Relaxed structures: K2PbCr2O8

One point defect at a time was put into K2PbCr2O8: O vacancy (site 2 of 2); Cr vacancy; Pb interstitial. The perfect cell has 26 atoms. Its lattice was held, and the atoms relaxed.

K2PbCr2O8 (R-3m), relaxed in r2SCAN+rVV10:
{"group": "R-3m", "cell": {"a": 5.635, "c": 20.785}, "sites": [["Cr", "6c", 0, 0, 0.4013], ["K", "6c", 0, 0, 0.1985], ["O", "6c", 0, 0, 0.3233], ["O", "18h", 0.0139, 0.5069, 0.2396], ["Pb", "3a", 0, 0, 0]]}

A neutral O vacancy (site 2 of 2) in K2PbCr2O8 (R-3m), 26-atom cell, spin-polarized, relaxed in r2SCAN:
25
Lattice="2.8486 4.934 0 2.8486 -4.934 0 0 -3.2893 -13.914" pbc="T T T"
Pb 5.591 -3.228 -13.486
Cr 2.999 -5.021 -12.473
O 1.545 -4.181 -12.232
O 2.912 -6.61 -11.846
O 4.332 -4.151 -11.846
K 2.943 -1.699 -11.168
K 2.93 1.598 -9.727
O 1.342 -0.775 -9.078
O 2.858 -3.371 -8.799
O 4.349 -0.79 -8.799
Cr 2.904 -4.966 -8.375
O 3.064 1.52 -7.119
Pb 2.682 -1.549 -6.987
O 3.142 -5.103 -6.771
Cr 2.825 1.658 -5.519
O 4.268 -2.464 -5.214
O 1.268 -2.472 -4.887
O 2.775 0.138 -4.887
K 2.745 -4.874 -4.246
K 2.477 -1.43 -2.739
O 1.353 0.977 -2.115
O 2.679 3.274 -2.115
Cr 2.034 2.115 -1.159
O 3.564 -2.058 -0.278
O 3.123 1.486 -0.133

A neutral O vacancy (site 2 of 2) in K2PbCr2O8 (R-3m), 26-atom cell, spin-polarized, relaxed in PBEsol:
25
Lattice="2.8434 4.925 0 2.8434 -4.925 0 0 -3.2833 -13.8424" pbc="T T T"
Pb 5.498 -3.174 -13.501
Cr 2.967 -4.996 -12.416
O 1.519 -4.16 -12.239
O 2.859 -6.568 -11.784
O 4.274 -4.117 -11.784
K 2.917 -1.684 -11.129
K 2.908 1.605 -9.666
O 1.343 -0.776 -9.067
O 2.86 -3.361 -8.743
O 4.341 -0.796 -8.743
Cr 2.91 -4.963 -8.334
O 3.127 1.478 -7.09
Pb 2.659 -1.535 -6.938
O 3.19 -5.125 -6.734
Cr 2.842 1.642 -5.496
O 4.268 -2.464 -5.245
O 1.278 -2.468 -4.843
O 2.776 0.127 -4.843
K 2.754 -4.873 -4.227
K 2.465 -1.423 -2.68
O 1.327 0.963 -2.07
O 2.673 3.294 -2.07
Cr 2.061 2.093 -1.123
O 3.572 -2.062 -0.228
O 3.184 1.445 -0.123

A neutral O vacancy (site 2 of 2) in K2PbCr2O8 (R-3m), 26-atom cell, spin-polarized, relaxed in r2SCAN+rVV10:
25
Lattice="2.8175 4.8801 0 2.8175 -4.8801 0 0 -3.2534 -13.8564" pbc="T T T"
Pb 5.511 -3.182 -13.468
Cr 2.959 -4.962 -12.427
O 1.512 -4.126 -12.175
O 2.869 -6.539 -11.792
O 4.28 -4.096 -11.792
K 2.902 -1.676 -11.125
K 2.889 1.585 -9.691
O 1.331 -0.769 -9.044
O 2.816 -3.315 -8.794
O 4.279 -0.781 -8.794
Cr 2.858 -4.904 -8.356
O 2.993 1.525 -7.093
Pb 2.648 -1.529 -6.955
O 3.075 -5.029 -6.746
Cr 2.783 1.647 -5.485
O 4.203 -2.427 -5.141
O 1.266 -2.437 -4.866
O 2.744 0.123 -4.866
K 2.719 -4.823 -4.215
K 2.498 -1.442 -2.738
O 1.362 0.935 -2.103
O 2.689 3.233 -2.103
Cr 2.051 2.069 -1.144
O 3.537 -2.042 -0.271
O 3.135 1.443 -0.104

A neutral Cr vacancy in K2PbCr2O8 (R-3m), 26-atom cell, relaxed in r2SCAN:
25
Lattice="2.8486 4.934 0 2.8486 -4.934 0 0 -3.2893 -13.914" pbc="T T T"
O 2.849 -1.645 -13.746
Cr 2.849 -4.934 -12.541
O 2.849 -6.494 -12.006
O 1.497 -4.154 -12.006
O 4.2 -4.154 -12.006
K 2.849 -1.645 -11.14
K 2.849 1.645 -9.813
O 2.849 -3.363 -8.936
O 1.36 -0.785 -8.936
O 4.337 -0.785 -8.936
Cr 2.849 -4.934 -8.425
Pb 2.849 -1.645 -6.883
O 2.849 -4.934 -6.815
O 2.849 1.645 -5.713
O 1.176 -2.611 -5.215
O 4.522 -2.611 -5.215
O 2.849 0.287 -5.215
K 2.849 -4.934 -4.26
K 2.849 -1.645 -2.858
O 1.492 0.861 -1.972
O 4.206 0.861 -1.972
O 2.849 3.212 -1.972
Cr 2.849 1.645 -1.449
O 2.849 -1.645 -0.251
Pb 2.849 -4.934 -0.075

A neutral Cr vacancy in K2PbCr2O8 (R-3m), 26-atom cell, relaxed in PBEsol:
25
Lattice="2.8434 4.925 0 2.8434 -4.925 0 0 -3.2833 -13.8424" pbc="T T T"
O 2.843 -1.642 -13.649
Cr 2.843 -4.925 -12.483
O 2.843 -6.49 -11.949
O 1.488 -4.142 -11.949
O 4.199 -4.142 -11.949
K 2.843 -1.642 -11.076
K 2.843 1.642 -9.757
O 2.843 -3.348 -8.885
O 1.366 -0.788 -8.885
O 4.321 -0.788 -8.885
Cr 2.843 -4.925 -8.377
Pb 2.843 -1.642 -6.867
O 2.843 -4.925 -6.767
O 2.843 1.642 -5.708
O 1.176 -2.604 -5.21
O 4.511 -2.604 -5.21
O 2.843 0.284 -5.21
K 2.843 -4.925 -4.241
K 2.843 -1.642 -2.83
O 1.483 0.856 -1.949
O 4.204 0.856 -1.949
O 2.843 3.213 -1.949
Cr 2.843 1.642 -1.425
O 2.843 -1.642 -0.264
Pb 2.843 -4.925 -0.065

A neutral Cr vacancy in K2PbCr2O8 (R-3m), 26-atom cell, relaxed in r2SCAN+rVV10:
25
Lattice="2.8175 4.8801 0 2.8175 -4.8801 0 0 -3.2534 -13.8564" pbc="T T T"
O 2.818 -1.627 -13.7
Cr 2.818 -4.88 -12.482
O 2.818 -6.437 -11.943
O 1.469 -4.102 -11.943
O 4.166 -4.102 -11.943
K 2.818 -1.627 -11.105
K 2.818 1.627 -9.76
O 2.818 -3.313 -8.917
O 1.357 -0.784 -8.917
O 4.278 -0.784 -8.917
Cr 2.818 -4.88 -8.403
O 2.818 -4.88 -6.789
Pb 2.818 -1.627 -6.842
O 2.818 1.627 -5.66
O 1.174 -2.576 -5.159
O 4.461 -2.576 -5.159
O 2.818 0.271 -5.159
K 2.818 -4.88 -4.239
K 2.818 -1.627 -2.862
O 1.464 0.845 -1.99
O 4.171 0.845 -1.99
O 2.818 3.19 -1.99
Cr 2.818 1.627 -1.464
O 2.818 -1.627 -0.251
Pb 2.818 -4.88 -0.076

A neutral Pb interstitial in K2PbCr2O8 (R-3m), 26-atom cell, spin-polarized, relaxed in r2SCAN:
{"group": "R-3m", "cell": {"a": 5.697, "c": 41.742}, "sites": [["Cr", "6c", 0, 0, 0.0462], ["Cr", "6c", 0, 0, 0.4365], ["K", "6c", 0, 0, 0.1426], ["K", "6c", 0, 0, 0.343], ["O", "6c", 0, 0, 0.085], ["O", "6c", 0, 0, 0.3985], ["O", "18h", 0.0175, 0.5087, 0.1207], ["O", "18h", 0.0186, 0.5093, 0.6329], ["Pb", "3b", 0, 0, 0.5], ["Pb", "6c", 0, 0, 0.255]]}

A neutral Pb interstitial in K2PbCr2O8 (R-3m), 26-atom cell, spin-polarized, relaxed in PBEsol:
{"group": "R-3m", "cell": {"a": 5.687, "c": 41.527}, "sites": [["Cr", "6c", 0, 0, 0.0464], ["Cr", "6c", 0, 0, 0.4362], ["K", "6c", 0, 0, 0.1427], ["K", "6c", 0, 0, 0.3427], ["O", "6c", 0, 0, 0.0854], ["O", "6c", 0, 0, 0.398], ["O", "18h", 0.0169, 0.5084, 0.6327], ["O", "18h", 0.0175, 0.5087, 0.1203], ["Pb", "3b", 0, 0, 0.5], ["Pb", "6c", 0, 0, 0.2554]]}

A neutral Pb interstitial in K2PbCr2O8 (R-3m), 26-atom cell, spin-polarized, relaxed in r2SCAN+rVV10:
{"group": "R-3m", "cell": {"a": 5.635, "c": 41.569}, "sites": [["Cr", "6c", 0, 0, 0.046], ["Cr", "6c", 0, 0, 0.4368], ["K", "6c", 0, 0, 0.1429], ["K", "6c", 0, 0, 0.3434], ["O", "6c", 0, 0, 0.0851], ["O", "6c", 0, 0, 0.3986], ["O", "18h", 0.0142, 0.5071, 0.1211], ["O", "18h", 0.016, 0.508, 0.6332], ["Pb", "3b", 0, 0, 0.5], ["Pb", "6c", 0, 0, 0.2551]]}
